Relaxed structures from a DFT study of C on O's site in HfO2 (P21/c); at a 3-fold site of O

They can include metastable forms, forms that only their symmetry keeps from distorting, and reference structures, such as a clean host or a free molecule. Many lattices were held, and may come from another functional. Learned potentials proposed many of the starting structures, and made any amorphous part.

A supercell with the defect (1 C, 32 Hf and 63 O atoms, charge +4), relaxed in r2SCAN:
96
Lattice="1.7293 0 -10.4475 9.3624 0 5.2101 -5.1136 -10.3633 0.0068" pbc="T T T"
O -1.266 -8.676 -9.653
Hf -2.455 -10.171 -8.909
O -0.787 -6.055 -8.648
O 4.37 -0.909 -8.628
O 1.243 -9.096 -7.872
O 1.023 -3.816 -7.946
O 1.456 -6.46 -7.728
O 1.546 -1.329 -7.736
O 3.394 -4.31 -7.139
O -1.691 -9.488 -7.049
Hf -0.076 -5.356 -6.731
Hf 5.107 -5.351 -6.66
Hf 5.101 -0.223 -6.724
Hf -2.869 -7.993 -6.377
Hf 2.21 -2.807 -6.316
Hf 7.324 -2.788 -6.292
Hf 2.12 -7.835 -6.244
O -1.19 -6.905 -6.044
O 3.914 -1.721 -6.02
O 3.821 -6.713 -5.851
O 5.772 -9.123 -5.373
O 0.601 -9.073 -5.312
O 0.6 -3.882 -5.325
O 5.755 -3.923 -5.324
O 6.23 -6.46 -5.127
O 1.087 -6.417 -5.107
O 1.111 -1.248 -5.124
O 6.224 -1.244 -5.117
O 3.067 -8.856 -4.695
O 2.984 -3.535 -4.473
O -2.216 -8.625 -4.429
O 8.061 -3.446 -4.439
Hf -0.461 -2.356 -4.15
Hf -0.504 -7.557 -4.133
Hf 4.659 -7.572 -4.141
Hf 4.665 -2.383 -4.136
Hf 9.741 -2.324 -4.14
Hf -3.311 -10.17 -3.712
Hf 1.749 -10.134 -3.709
Hf 1.772 -4.959 -3.7
Hf 6.877 -4.963 -3.707
O -1.657 -6.031 -3.409
O 3.478 -0.891 -3.418
O 8.543 -0.895 -3.361
O 3.368 -6.241 -3.288
O 0.182 -9.018 -2.729
O 5.337 -9.048 -2.745
O 0.198 -3.854 -2.724
O 5.282 -3.869 -2.731
O 0.645 -6.51 -2.504
O 5.789 -6.517 -2.535
O 0.693 -1.364 -2.511
O 5.792 -1.325 -2.51
O 2.537 -4.32 -1.855
O -2.605 -9.502 -1.808
O 2.539 -9.368 -1.819
O 7.604 -4.282 -1.825
Hf 9.333 -0.216 -1.553
Hf -0.915 -5.375 -1.532
Hf 4.23 -5.42 -1.542
Hf 4.207 -0.231 -1.547
Hf 1.29 -7.901 -1.167
Hf -3.758 -7.981 -1.081
Hf 1.348 -2.879 -1.104
Hf 6.423 -2.806 -1.113
O -2.041 -6.91 -0.789
O 3.012 -1.744 -0.809
O 8.092 -1.625 -0.744
O 3.014 -6.867 -0.609
O -0.103 -9.124 -0.107
O 4.873 -9.09 -0.136
O -0.282 -3.912 -0.098
O 4.878 -3.942 -0.115
O 0.261 -6.446 0.134
O 5.455 -6.416 0.065
O 0.297 -1.298 0.105
O 5.283 -1.317 0.071
O 2.108 -3.646 0.742
O 7.17 -3.39 0.814
Hf 4.09 -7.572 1.003
Hf -1.335 -7.555 1.1
Hf 3.724 -2.459 1.069
O 1.987 -8.532 1.264
Hf 5.873 -0.007 1.447
Hf 0.735 -4.913 1.52
Hf 6.027 -4.904 1.519
O 7.688 -0.714 1.913
O 2.394 -6.573 2.044
C 1.808 -7.74 2.28
O 4.463 -9.034 2.494
O 4.403 -3.87 2.51
O 4.876 -6.475 2.674
O 4.956 -1.354 2.708
O 6.76 -4.263 3.404
Hf 8.678 -0.288 3.734
O 7.259 -1.556 4.439

A supercell with the defect (1 C, 32 Hf and 63 O atoms, charge +4), relaxed in HSE06:
96
Lattice="1.7293 0 -10.4475 9.3624 0 5.2101 -5.1136 -10.3633 0.0068" pbc="T T T"
O -1.253 -8.694 -9.674
Hf -2.449 -10.171 -8.909
O -0.801 -6.07 -8.632
O 4.361 -0.925 -8.611
O 1.032 -3.815 -7.954
O 1.252 -9.099 -7.872
O 1.444 -6.452 -7.724
O 1.536 -1.326 -7.731
O 3.4 -4.302 -7.151
O -1.677 -9.469 -7.071
Hf -0.083 -5.354 -6.733
Hf 5.105 -5.349 -6.658
Hf 5.099 -0.222 -6.724
Hf -2.865 -7.993 -6.379
Hf 2.216 -2.806 -6.317
Hf 7.33 -2.787 -6.292
Hf 2.118 -7.825 -6.243
O -1.202 -6.887 -6.027
O 3.904 -1.704 -6.003
O 3.817 -6.705 -5.845
O 5.78 -9.125 -5.384
O 0.608 -9.07 -5.317
O 0.61 -3.878 -5.333
O 5.765 -3.923 -5.332
O 6.218 -6.461 -5.124
O 1.077 -6.416 -5.103
O 1.101 -1.247 -5.119
O 6.215 -1.245 -5.112
O 3.064 -8.849 -4.698
O -2.202 -8.646 -4.451
O 2.99 -3.544 -4.487
O 8.068 -3.457 -4.454
Hf -0.461 -2.36 -4.156
Hf -0.509 -7.559 -4.135
Hf 4.652 -7.571 -4.143
Hf 4.661 -2.383 -4.136
Hf 9.736 -2.323 -4.14
Hf -3.302 -10.171 -3.713
Hf 1.754 -10.132 -3.711
Hf 1.779 -4.958 -3.702
Hf 6.878 -4.963 -3.707
O -1.67 -6.051 -3.39
O 3.47 -0.908 -3.399
O 8.538 -0.9 -3.352
O 3.367 -6.242 -3.281
O 5.35 -9.048 -2.753
O 0.193 -9.018 -2.735
O 0.21 -3.859 -2.731
O 5.29 -3.87 -2.736
O 0.636 -6.51 -2.5
O 5.779 -6.516 -2.53
O 0.687 -1.369 -2.506
O 5.783 -1.325 -2.504
O 2.545 -4.313 -1.868
O -2.587 -9.486 -1.826
O 2.543 -9.362 -1.83
O 7.612 -4.266 -1.844
Hf 9.328 -0.215 -1.554
Hf -0.921 -5.376 -1.535
Hf 4.226 -5.422 -1.542
Hf 4.206 -0.235 -1.546
Hf 1.291 -7.901 -1.176
Hf -3.753 -7.986 -1.081
Hf 1.353 -2.883 -1.104
Hf 6.426 -2.807 -1.113
O -2.054 -6.893 -0.769
O 3.004 -1.735 -0.793
O 8.086 -1.615 -0.733
O 3.012 -6.873 -0.603
O -0.082 -9.128 -0.111
O 4.882 -9.086 -0.143
O -0.271 -3.914 -0.103
O 4.888 -3.944 -0.12
O 0.251 -6.45 0.138
O 5.446 -6.421 0.071
O 0.288 -1.3 0.109
O 5.274 -1.321 0.081
O 2.111 -3.654 0.731
O 7.183 -3.409 0.795
Hf 4.09 -7.577 1.003
Hf -1.341 -7.55 1.098
Hf 3.718 -2.462 1.069
O 1.996 -8.541 1.3
Hf 0.735 -4.911 1.518
Hf 6.029 -4.905 1.519
Hf 5.872 -0.013 1.452
O 7.68 -0.726 1.927
O 2.39 -6.581 2.046
C 1.802 -7.733 2.288
O 4.482 -9.043 2.486
O 4.412 -3.872 2.505
O 4.863 -6.478 2.676
O 4.949 -1.351 2.714
O 6.769 -4.249 3.387
Hf 8.681 -0.297 3.734
O 7.258 -1.553 4.451

A supercell with the defect (1 C, 32 Hf and 63 O atoms, charge +4), relaxed in PBEsol:
96
Lattice="1.7293 0 -10.4475 9.3624 0 5.2101 -5.1136 -10.3633 0.0068" pbc="T T T"
O -1.266 -8.674 -9.653
Hf -2.459 -10.165 -8.909
O -0.786 -6.054 -8.648
O 4.369 -0.904 -8.628
O 1.243 -9.095 -7.873
O 1.023 -3.814 -7.944
O 1.46 -6.461 -7.735
O 1.545 -1.33 -7.737
O 3.394 -4.313 -7.136
O -1.691 -9.489 -7.048
Hf -0.073 -5.361 -6.733
Hf 5.111 -5.354 -6.659
Hf 5.103 -0.227 -6.724
Hf -2.873 -7.998 -6.375
Hf 2.209 -2.812 -6.316
Hf 7.323 -2.793 -6.292
Hf 2.122 -7.84 -6.246
O -1.192 -6.907 -6.045
O 3.913 -1.721 -6.02
O 3.825 -6.719 -5.856
O 5.773 -9.125 -5.367
O 0.603 -9.075 -5.313
O 0.601 -3.882 -5.324
O 5.756 -3.924 -5.32
O 6.229 -6.459 -5.126
O 1.088 -6.414 -5.114
O 1.109 -1.246 -5.126
O 6.225 -1.245 -5.118
O 3.067 -8.85 -4.687
O 2.985 -3.529 -4.471
O -2.216 -8.622 -4.428
O 8.063 -3.446 -4.439
Hf -0.46 -2.351 -4.151
Hf -0.501 -7.552 -4.136
Hf 4.661 -7.567 -4.139
Hf 4.668 -2.377 -4.136
Hf 9.743 -2.319 -4.141
Hf -3.314 -10.165 -3.712
Hf 1.746 -10.129 -3.709
Hf 1.77 -4.952 -3.702
Hf 6.876 -4.959 -3.706
O -1.658 -6.031 -3.409
O 3.477 -0.888 -3.419
O 8.542 -0.892 -3.363
O 3.371 -6.232 -3.294
O 0.181 -9.017 -2.729
O 5.337 -9.047 -2.741
O 0.199 -3.853 -2.724
O 5.282 -3.868 -2.727
O 0.647 -6.512 -2.512
O 5.789 -6.519 -2.534
O 0.695 -1.366 -2.512
O 5.791 -1.327 -2.512
O 2.537 -4.324 -1.853
O -2.606 -9.504 -1.808
O 2.538 -9.373 -1.819
O 7.606 -4.285 -1.825
Hf 9.333 -0.221 -1.553
Hf -0.912 -5.381 -1.532
Hf 4.232 -5.425 -1.541
Hf 4.207 -0.236 -1.547
Hf 1.286 -7.907 -1.171
Hf -3.761 -7.986 -1.08
Hf 1.345 -2.884 -1.103
Hf 6.419 -2.812 -1.114
O -2.042 -6.913 -0.788
O 3.011 -1.745 -0.809
O 8.09 -1.629 -0.746
O 3.014 -6.876 -0.614
O -0.101 -9.125 -0.108
O 4.874 -9.093 -0.134
O -0.282 -3.912 -0.097
O 4.877 -3.943 -0.112
O 0.262 -6.444 0.126
O 5.454 -6.414 0.066
O 0.299 -1.298 0.105
O 5.282 -1.317 0.068
O 2.108 -3.642 0.745
O 7.172 -3.391 0.812
Hf 4.089 -7.571 1.004
Hf -1.332 -7.553 1.098
Hf 3.725 -2.453 1.07
O 1.981 -8.533 1.273
Hf 5.872 -0.008 1.449
Hf 0.733 -4.91 1.518
Hf 6.025 -4.9 1.521
O 7.689 -0.716 1.912
O 2.396 -6.567 2.043
C 1.798 -7.731 2.286
O 4.46 -9.034 2.498
O 4.405 -3.868 2.515
O 4.874 -6.476 2.676
O 4.953 -1.356 2.706
O 6.763 -4.265 3.405
Hf 8.681 -0.29 3.735
O 7.259 -1.559 4.438

A supercell with the defect (1 C, 32 Hf and 63 O atoms, charge +4), relaxed in RPBE:
96
Lattice="1.7293 0 -10.4475 9.3624 0 5.2101 -5.1136 -10.3633 0.0068" pbc="T T T"
O -1.281 -8.649 -9.622
Hf -2.457 -10.169 -8.91
O -0.763 -6.029 -8.68
O 4.389 -0.881 -8.655
O 1.238 -9.096 -7.869
O 1.009 -3.814 -7.936
O 1.469 -6.467 -7.736
O 1.56 -1.333 -7.742
O 3.386 -4.318 -7.128
O -1.714 -9.521 -7.016
Hf -0.07 -5.361 -6.73
Hf 5.109 -5.35 -6.66
Hf 5.104 -0.226 -6.724
Hf -2.875 -7.996 -6.378
Hf 2.207 -2.811 -6.315
Hf 7.319 -2.789 -6.29
Hf 2.128 -7.851 -6.249
O -1.17 -6.939 -6.077
O 3.931 -1.747 -6.047
O 3.817 -6.709 -5.85
O 5.764 -9.119 -5.364
O 0.593 -9.077 -5.306
O 0.585 -3.886 -5.317
O 5.746 -3.925 -5.315
O 6.24 -6.459 -5.132
O 1.097 -6.419 -5.115
O 1.124 -1.248 -5.129
O 6.235 -1.242 -5.121
O 3.09 -8.892 -4.723
O 2.979 -3.527 -4.457
O -2.245 -8.588 -4.394
O 8.048 -3.427 -4.415
Hf -0.504 -7.556 -4.134
Hf 4.66 -7.577 -4.143
Hf -0.463 -2.35 -4.145
Hf 4.668 -2.381 -4.136
Hf 9.744 -2.322 -4.141
Hf -3.321 -10.168 -3.71
Hf 1.748 -10.132 -3.709
Hf 1.766 -4.96 -3.701
Hf 6.878 -4.965 -3.706
O -1.634 -5.995 -3.443
O 3.493 -0.863 -3.447
O 8.546 -0.892 -3.366
O 3.354 -6.261 -3.286
O 0.169 -9.016 -2.724
O 5.323 -9.05 -2.739
O 5.268 -3.868 -2.726
O 0.185 -3.848 -2.719
O 0.653 -6.511 -2.514
O 5.799 -6.522 -2.545
O 0.7 -1.36 -2.515
O 5.804 -1.327 -2.517
O -2.629 -9.53 -1.779
O 2.541 -9.366 -1.815
O 2.527 -4.333 -1.844
O 7.587 -4.311 -1.794
Hf 9.338 -0.22 -1.554
Hf -0.911 -5.376 -1.53
Hf 4.231 -5.422 -1.545
Hf 4.208 -0.226 -1.549
Hf 1.292 -7.899 -1.167
Hf 1.344 -2.877 -1.106
Hf 6.418 -2.807 -1.115
O -2.017 -6.943 -0.821
O 3.026 -1.761 -0.835
O 8.095 -1.634 -0.756
O 3.014 -6.86 -0.606
O -0.113 -9.118 -0.102
O 4.859 -9.097 -0.132
O -0.298 -3.907 -0.093
O 4.866 -3.944 -0.11
O 0.276 -6.437 0.124
O 5.471 -6.408 0.055
O 0.31 -1.294 0.101
O 5.292 -1.31 0.06
O 2.106 -3.642 0.752
O 7.146 -3.353 0.846
Hf 4.098 -7.565 1.003
Hf -1.324 -7.561 1.099
Hf 3.728 -2.456 1.067
O 1.99 -8.534 1.259
Hf 5.878 -0.007 1.446
Hf 0.732 -4.912 1.521
Hf 6.025 -4.899 1.519
O 7.703 -0.698 1.897
O 2.401 -6.567 2.042
C 1.812 -7.743 2.285
O 4.443 -9.022 2.504
O 4.388 -3.867 2.517
O 4.894 -6.47 2.672
O 4.968 -1.359 2.704
O 6.745 -4.286 3.432
Hf 8.671 -0.275 3.735
Hf 5.602 -7.976 4.128
O 7.254 -1.55 4.427
